Relaxed structures: Pmn21 Cu2CdSiS4(010) on Fm-3m LiI(111)

2 cells of Cu2CdSiS4(010) on 6 of LiI(111), with [100] along [11-2]; the film is strained by +1.8% and −3.5% in the plane and +1.4% along its normal. The learned potential PET-MAD placed the film on the substrate, for up to three pairs of terminations. DFT then relaxed up to 6 Å on each side of the interface, with the rest of the substrate held and the rest of the film rigid, and the same atoms of each slab alone.

The interface (16 Cd, 32 Cu, 36 I, 36 Li, 64 S and 16 Si atoms), relaxed in r2SCAN+rVV10:
200
Lattice="-6.3323 -3.6559 0 6.3323 -10.9678 0 0 0 60.48" pbc="T T F"
Li 4.164 -7.344 7.637
Li 2.053 -3.688 7.637
Li -0.057 -0.032 7.637
I 0.083 -12.141 8.346
I -2.028 -8.485 8.346
I -4.139 -4.829 8.346
I 4.14 -12.23 8.417
I 2.029 -8.574 8.417
I -0.082 -4.918 8.417
Li 4.114 -9.805 10.002
Li 2.003 -6.149 10.002
Li -0.108 -2.493 10.002
Li 2.184 -13.357 10.197
Li 0.074 -9.701 10.197
Li -2.037 -6.045 10.197
I 4.221 -7.313 11.79
I 2.11 -3.657 11.79
I -0.001 -0.002 11.79
I 2.108 -10.97 11.855
I -0.003 -7.314 11.855
I -2.114 -3.658 11.855
Li 0 -12.187 13.519
Li -2.111 -8.53 13.519
Li 2.111 -8.53 13.519
Li -4.221 -4.875 13.519
Li 0 -4.875 13.519
Li -2.111 -1.219 13.519
I 0 -9.749 15.242
I 4.221 -9.749 15.242
I -2.111 -6.093 15.242
I 2.111 -6.093 15.242
I -4.221 -2.437 15.242
I 0 -2.437 15.242
Li 2.111 -10.968 16.966
Li 0 -7.312 16.966
Li 4.221 -7.312 16.966
Li -2.111 -3.656 16.966
Li 2.111 -3.656 16.966
Li 0 0 16.966
I 0 -12.187 18.689
I -2.111 -8.53 18.689
I 2.111 -8.53 18.689
I -4.221 -4.875 18.689
I 0 -4.875 18.689
I -2.111 -1.219 18.689
Li 0 -9.749 20.412
Li 4.221 -9.749 20.412
Li -2.111 -6.093 20.412
Li 2.111 -6.093 20.412
Li -4.221 -2.437 20.412
Li 0 -2.437 20.412
I 6.285 -10.956 22.138
I 2.186 -10.925 22.118
I 4.207 -7.356 22.141
I -0.039 -7.313 22.116
I -2.127 -3.698 22.107
I 2.1 -3.661 22.102
Li 0.117 -12.09 23.582
Li -2.209 -8.533 23.831
Li -4.278 -4.988 23.824
Li -2.047 -1.421 23.812
Li 1.984 -8.371 23.87
Li 0.069 -4.83 24.034
I 2.011 -13.407 25.367
I -0.03 -9.825 25.414
I 2.152 -6.069 25.529
I 0.011 -2.39 25.547
I -2.139 -6.101 25.683
Li 0.108 -7.379 26.614
Li -2.174 -3.52 26.573
Li 1.787 -11.211 26.842
I 4.072 -9.762 26.753
S -4.945 -4.134 28.735
S -1.793 -9.624 28.789
S 1.086 -7.953 28.818
S -2.012 -2.501 28.837
Cu 2.552 -9.676 28.929
Cu -0.751 -11.499 29.393
Cu -4.003 -5.999 29.425
S 1.462 -11.665 29.481
Cu -0.893 -4.28 29.515
S -1.813 -6.274 29.621
Si -3.906 -2.636 29.803
Si -0.745 -8.154 29.881
Cd -0.73 -0.685 30.042
Cd 2.446 -6.28 30.105
S 1.182 -4.062 30.248
S 4.345 -9.48 30.308
Cd 0.822 -10.781 31.863
Cd -2.393 -5.244 31.94
S -3.674 -3.035 31.911
S -0.456 -8.584 31.961
Si 4.005 -8.971 32.344
Si 0.83 -3.491 32.29
S 2.92 -7.126 32.44
S -0.247 -1.644 32.371
Cu -2.359 -8.896 33.199
Cu 0.756 -7.084 33.192
Cu -5.54 -3.431 33.196
Cu -2.39 -1.613 33.182
S -0.445 -12.478 33.326
S 2.924 -10.533 33.305
S -3.633 -7.002 33.308
S -0.24 -5.035 33.301
S -1.792 -9.603 35.324
S 1.097 -7.925 35.318
S -4.958 -4.119 35.324
S -2.069 -2.441 35.318
Cu -0.815 -11.673 35.435
Cu 2.388 -9.807 35.43
Cu -3.981 -6.189 35.435
Cu -0.778 -4.323 35.43
S 1.342 -11.687 36.215
S -1.824 -6.203 36.215
Si -0.756 -8.054 36.371
Si -3.922 -2.571 36.371
Cd 2.378 -6.184 36.631
Cd -0.788 -0.7 36.631
S 4.277 -9.472 36.693
S 1.111 -3.988 36.693
S -0.471 -8.558 38.433
S -3.637 -3.074 38.433
Cd 0.796 -10.756 38.502
Cd -2.371 -5.272 38.502
Si 3.994 -8.971 38.756
Si 0.828 -3.488 38.756
S 2.926 -7.122 38.914
S -0.24 -1.638 38.914
Cu -2.36 -8.899 39.699
Cu 0.766 -7.1 39.692
Cu -5.526 -3.415 39.699
Cu -2.401 -1.617 39.692
S -0.486 -12.501 39.811
S 2.957 -10.515 39.806
S -3.652 -7.017 39.811
S -0.209 -5.031 39.806
S -1.792 -9.603 41.829
S 1.097 -7.925 41.823
S -4.958 -4.119 41.829
S -2.069 -2.441 41.823
Cu -0.815 -11.673 41.94
Cu 2.388 -9.807 41.935
Cu -3.981 -6.189 41.94
Cu -0.778 -4.323 41.935
S 1.342 -11.687 42.72
S -1.824 -6.203 42.72
Si -0.756 -8.054 42.875
Si -3.922 -2.571 42.875
Cd 2.378 -6.184 43.136
Cd -0.788 -0.7 43.136
S 4.277 -9.472 43.197
S 1.111 -3.988 43.197
S -0.471 -8.558 44.937
S -3.637 -3.074 44.937
Cd 0.796 -10.756 45.006
Cd -2.371 -5.272 45.006
Si 3.994 -8.971 45.261
Si 0.828 -3.488 45.261
S 2.926 -7.122 45.418
S -0.24 -1.638 45.418
Cu -2.36 -8.899 46.203
Cu 0.766 -7.1 46.196
Cu -5.526 -3.415 46.203
Cu -2.401 -1.617 46.196
S -0.486 -12.501 46.315
S 2.957 -10.515 46.31
S -3.652 -7.017 46.315
S -0.209 -5.031 46.31
S -1.816 -9.621 48.316
S 1.136 -7.915 48.314
S -4.982 -4.137 48.316
S -2.03 -2.431 48.314
Cu -0.827 -11.68 48.446
Cu 2.422 -9.804 48.446
Cu -3.993 -6.196 48.446
Cu -0.744 -4.32 48.446
S 1.35 -11.699 49.165
S -1.817 -6.215 49.165
Si -0.747 -8.063 49.304
Si -3.913 -2.579 49.304
S 4.273 -9.452 49.728
Cd 2.387 -6.183 49.727
S 1.106 -3.968 49.728
Cd -0.779 -0.699 49.727
S -0.429 -8.615 51.347
S -3.595 -3.131 51.347
Cd 0.862 -10.843 51.501
Cd -2.304 -5.359 51.501
Si 4.014 -9 51.834
Si 0.848 -3.516 51.834
Cu 0.649 -14.231 52.102
Cu 3.895 -12.358 52.106
Cu -2.518 -8.747 52.102
S 2.94 -7.137 52.123
Cu 0.729 -6.874 52.106
S -0.226 -1.653 52.123
S -0.473 -12.488 52.859
S 2.95 -10.514 52.862
S -3.639 -7.004 52.859
S -0.216 -5.03 52.862

The strained slab of Pmn21 Cu2CdSiS4(010) alone (16 Cd, 32 Cu, 64 S and 16 Si atoms), relaxed in r2SCAN+rVV10:
128
Lattice="-6.3323 -3.6559 0 6.3323 -10.9678 0 0 0 38.4" pbc="T T F"
S -1.817 -9.607 7.158
S 1.101 -7.921 7.159
S -4.983 -4.121 7.157
S -2.063 -2.437 7.16
S 1.347 -11.715 7.917
Cu -0.849 -11.456 7.885
Cu 2.22 -9.682 7.887
S -1.822 -6.232 7.917
Cu -4.018 -5.972 7.884
Cu -0.947 -4.201 7.887
Si -0.739 -8.104 8.196
Si -3.904 -2.62 8.195
Cd 2.419 -6.26 8.511
Cd -0.747 -0.775 8.51
S 4.307 -9.529 8.646
S 1.14 -4.046 8.646
Cd 0.791 -10.757 10.293
S -0.485 -8.547 10.297
Cd -2.375 -5.273 10.293
S -3.651 -3.063 10.297
Si 3.99 -8.982 10.699
Si 0.823 -3.498 10.698
S 2.923 -7.134 10.83
S -0.244 -1.65 10.83
Cu -2.349 -8.897 11.578
Cu 0.751 -7.103 11.57
Cu -5.516 -3.414 11.578
Cu -2.415 -1.619 11.57
S -0.464 -12.491 11.694
S 2.921 -10.535 11.693
S -3.63 -7.008 11.693
S -0.245 -5.051 11.693
S -1.801 -9.61 13.708
S 1.088 -7.932 13.702
S -4.967 -4.126 13.708
S -2.078 -2.448 13.702
Cu -0.824 -11.68 13.819
Cu 2.379 -9.814 13.814
Cu -3.99 -6.196 13.819
Cu -0.787 -4.33 13.814
S 1.334 -11.693 14.599
S -1.833 -6.21 14.599
Si -0.765 -8.061 14.755
Si -3.931 -2.578 14.755
Cd 2.369 -6.191 15.015
Cd -0.797 -0.707 15.015
S 4.269 -9.479 15.076
S 1.102 -3.995 15.076
S -0.48 -8.565 16.817
S -3.646 -3.081 16.817
Cd 0.787 -10.763 16.885
Cd -2.379 -5.279 16.885
Si 3.985 -8.978 17.14
Si 0.819 -3.494 17.14
S 2.917 -7.128 17.297
S -0.249 -1.645 17.297
Cu -2.369 -8.905 18.082
Cu 0.757 -7.107 18.075
Cu -5.535 -3.421 18.082
Cu -2.409 -1.623 18.075
S -0.495 -12.508 18.194
S 2.948 -10.522 18.189
S -3.661 -7.024 18.194
S -0.218 -5.038 18.189
S -1.801 -9.61 20.212
S 1.088 -7.932 20.206
S -4.967 -4.126 20.212
S -2.078 -2.448 20.206
Cu -0.824 -11.68 20.323
Cu 2.379 -9.814 20.318
Cu -3.99 -6.196 20.323
Cu -0.787 -4.33 20.318
S 1.334 -11.693 21.103
S -1.833 -6.21 21.103
Si -0.765 -8.061 21.259
Si -3.931 -2.578 21.259
Cd 2.369 -6.191 21.519
Cd -0.797 -0.707 21.519
S 4.269 -9.479 21.581
S 1.102 -3.995 21.581
S -0.48 -8.565 23.321
S -3.646 -3.081 23.321
Cd 0.787 -10.763 23.39
Cd -2.379 -5.279 23.39
Si 3.985 -8.978 23.644
Si 0.819 -3.494 23.644
S 2.917 -7.128 23.802
S -0.249 -1.645 23.802
Cu -2.369 -8.905 24.587
Cu 0.757 -7.107 24.58
Cu -5.535 -3.421 24.587
Cu -2.409 -1.623 24.58
S -0.495 -12.508 24.698
S 2.948 -10.522 24.694
S -3.661 -7.024 24.698
S -0.218 -5.038 24.694
S -1.825 -9.628 26.699
S 1.127 -7.922 26.697
S -4.991 -4.144 26.699
S -2.039 -2.438 26.697
Cu -0.836 -11.687 26.83
Cu 2.413 -9.811 26.829
Cu -4.002 -6.203 26.83
Cu -0.753 -4.327 26.829
S 1.341 -11.706 27.548
S -1.826 -6.222 27.548
Si -0.756 -8.07 27.687
Si -3.922 -2.586 27.687
S 4.264 -9.459 28.112
Cd 2.378 -6.19 28.111
S 1.098 -3.975 28.112
Cd -0.788 -0.706 28.111
S -0.438 -8.621 29.731
S -3.604 -3.138 29.731
Cd 0.853 -10.85 29.885
Cd -2.313 -5.366 29.885
Si 4.005 -9.006 30.218
Si 0.839 -3.523 30.218
Cu 0.64 -14.238 30.486
Cu 3.886 -12.365 30.49
Cu -2.526 -8.754 30.486
S 2.932 -7.144 30.507
Cu 0.72 -6.881 30.49
S -0.235 -1.66 30.507
S -0.482 -12.495 31.243
S 2.941 -10.521 31.246
S -3.648 -7.011 31.243
S -0.225 -5.037 31.246

The interface (16 Cd, 32 Cu, 36 I, 36 Li, 64 S and 16 Si atoms), relaxed in r2SCAN+rVV10:
200
Lattice="-6.3323 -3.6559 0 6.3323 -10.9678 0 0 0 60.48" pbc="T T F"
I 3.728 -12.458 6.712
I 1.617 -8.802 6.712
I -0.494 -5.146 6.712
Li 3.564 -10.111 8.046
Li 1.453 -6.455 8.046
Li -0.657 -2.799 8.046
Li 2.257 -13.313 8.799
Li 0.147 -9.657 8.799
Li -1.964 -6.001 8.799
I -2.096 -10.964 9.962
I -4.207 -7.308 9.962
I -6.317 -3.652 9.962
I 2.115 -10.961 10.326
I 0.004 -7.305 10.326
I -2.107 -3.649 10.326
Li -0.091 -12.235 11.759
Li -2.202 -8.579 11.759
Li -4.313 -4.923 11.759
Li 4.312 -12.126 11.891
Li 2.201 -8.47 11.891
Li 0.091 -4.814 11.891
I 0 -9.749 13.566
I 4.221 -9.749 13.566
I -2.111 -6.093 13.566
I 2.111 -6.093 13.566
I -4.221 -2.437 13.566
I 0 -2.437 13.566
Li 2.111 -10.968 15.289
Li 0 -7.312 15.289
Li 4.221 -7.312 15.289
Li -2.111 -3.656 15.289
Li 2.111 -3.656 15.289
Li 0 0 15.289
I 0 -12.187 17.013
I -2.111 -8.53 17.013
I 2.111 -8.53 17.013
I -4.221 -4.875 17.013
I 0 -4.875 17.013
I -2.111 -1.219 17.013
Li 0 -9.749 18.736
Li 4.221 -9.749 18.736
Li -2.111 -6.093 18.736
Li 2.111 -6.093 18.736
Li -4.221 -2.437 18.736
Li 0 -2.437 18.736
I 2.111 -10.968 20.46
I 0 -7.312 20.46
I 4.221 -7.312 20.46
I -2.111 -3.656 20.46
I 2.111 -3.656 20.46
I 0 0 20.46
Li -0.038 -12.167 22.106
Li -2.13 -8.575 22.113
Li -4.273 -4.898 22.103
Li 4.297 -12.124 22.24
Li 0.083 -4.836 22.222
Li 2.165 -8.497 22.333
I 2.072 -13.359 23.648
I -2.095 -6.133 23.629
I -0.038 -9.764 23.846
I -0.061 -2.48 23.949
I 4.202 -9.793 24.146
I 2.076 -6.094 24.137
Li -2.272 -3.75 25.102
Li 1.973 -11.087 25.316
Li -0.179 -7.346 25.302
Li 0.357 -14.299 25.747
Li -3.794 -7.122 25.709
Li -1.533 -10.555 26.415
I -3.956 -4.703 26.881
I -1.783 -8.04 27.339
I 0.511 -12.067 27.366
S 1.012 -9.123 29.685
S 3.895 -7.458 29.68
S -2.172 -3.629 29.744
S 0.704 -1.974 29.766
Cu 1.943 -11.019 30.339
Cu 5.04 -9.226 30.361
S 0.977 -5.753 30.423
Cu -1.222 -5.516 30.386
Cu 1.869 -3.735 30.41
S 4.139 -11.242 30.456
Si 2.056 -7.616 30.736
Si -1.122 -2.139 30.81
Cd -1.106 -9.428 30.996
Cd -4.292 -3.938 31.039
S 0.764 -12.701 31.195
S -2.392 -7.226 31.19
Cd 3.571 -10.264 32.814
S 2.309 -8.048 32.829
Cd 0.41 -4.782 32.813
S -0.873 -2.574 32.898
Si 0.438 -12.142 33.239
Si -2.72 -6.667 33.239
S -0.626 -10.287 33.333
S -3.791 -4.82 33.36
Cu 0.435 -8.41 34.114
Cu 3.549 -6.603 34.112
Cu -2.761 -2.925 34.132
Cu 0.38 -1.109 34.121
S 2.317 -11.991 34.23
S 5.697 -10.036 34.227
S -0.839 -6.514 34.228
S 2.536 -4.56 34.227
S 0.987 -9.117 36.247
S 3.876 -7.439 36.242
S -2.179 -3.633 36.247
S 0.71 -1.956 36.242
Cu 1.964 -11.187 36.359
Cu 5.168 -9.321 36.353
Cu -1.202 -5.703 36.359
Cu 2.002 -3.837 36.353
S 4.122 -11.201 37.138
S 0.956 -5.717 37.138
Si 2.023 -7.569 37.294
Si -1.143 -2.085 37.294
S 0.724 -12.642 37.616
Cd -1.175 -9.354 37.554
S -2.442 -7.159 37.616
Cd -4.341 -3.87 37.554
Cd 3.575 -10.27 39.425
S 2.308 -8.072 39.356
Cd 0.409 -4.786 39.425
S -0.858 -2.588 39.356
Si 0.441 -12.142 39.679
Si -2.725 -6.658 39.679
S -0.627 -10.292 39.837
S -3.793 -4.808 39.837
Cu 0.42 -8.413 40.622
Cu 3.545 -6.615 40.615
Cu -2.747 -2.929 40.622
Cu 0.379 -1.131 40.615
S 2.293 -12.015 40.734
S 5.736 -10.029 40.729
S -0.873 -6.531 40.734
S 2.57 -4.545 40.729
S 3.876 -7.439 42.746
S 0.71 -1.956 42.746
S 0.987 -9.117 42.752
S -2.179 -3.633 42.752
Cu 1.964 -11.187 42.863
Cu 5.168 -9.321 42.858
Cu -1.202 -5.703 42.863
Cu 2.002 -3.837 42.858
S 4.122 -11.201 43.643
S 0.956 -5.717 43.643
Si 2.023 -7.569 43.798
Si -1.143 -2.085 43.798
S 0.724 -12.642 44.12
Cd -1.175 -9.354 44.059
S -2.442 -7.159 44.12
Cd -4.341 -3.87 44.059
Cd 3.575 -10.27 45.929
S 2.308 -8.072 45.861
Cd 0.409 -4.786 45.929
S -0.858 -2.588 45.861
Si 0.441 -12.142 46.184
Si -2.725 -6.658 46.184
S -0.627 -10.292 46.341
S -3.793 -4.808 46.341
Cu 0.42 -8.413 47.126
Cu 3.545 -6.615 47.119
Cu -2.747 -2.929 47.126
Cu 0.379 -1.131 47.119
S 2.293 -12.015 47.238
S 5.736 -10.029 47.234
S -0.873 -6.531 47.238
S 2.57 -4.545 47.234
S 0.963 -9.136 49.239
S 3.915 -7.429 49.237
S -2.203 -3.652 49.239
S 0.749 -1.945 49.237
Cu 1.952 -11.194 49.37
Cu 5.201 -9.319 49.369
Cu -1.214 -5.711 49.37
Cu 2.035 -3.835 49.369
S 4.129 -11.213 50.088
S 0.963 -5.729 50.088
Si 2.032 -7.577 50.227
Si -1.134 -2.094 50.227
S 0.72 -12.622 50.652
Cd -1.166 -9.353 50.651
S -2.446 -7.138 50.652
Cd -4.332 -3.869 50.651
S 2.35 -8.129 52.27
S -0.816 -2.645 52.27
Cd 3.641 -10.357 52.425
Cd 0.475 -4.873 52.425
Si 0.461 -12.17 52.757
Si -2.705 -6.686 52.757
S -0.613 -10.308 53.046
Cu 0.262 -8.262 53.025
Cu 3.508 -6.389 53.029
S -3.779 -4.824 53.046
Cu -2.904 -2.778 53.025
Cu 0.342 -0.905 53.029
S 2.306 -12.002 53.783
S 5.729 -10.029 53.785
S -0.86 -6.519 53.783
S 2.563 -4.545 53.785
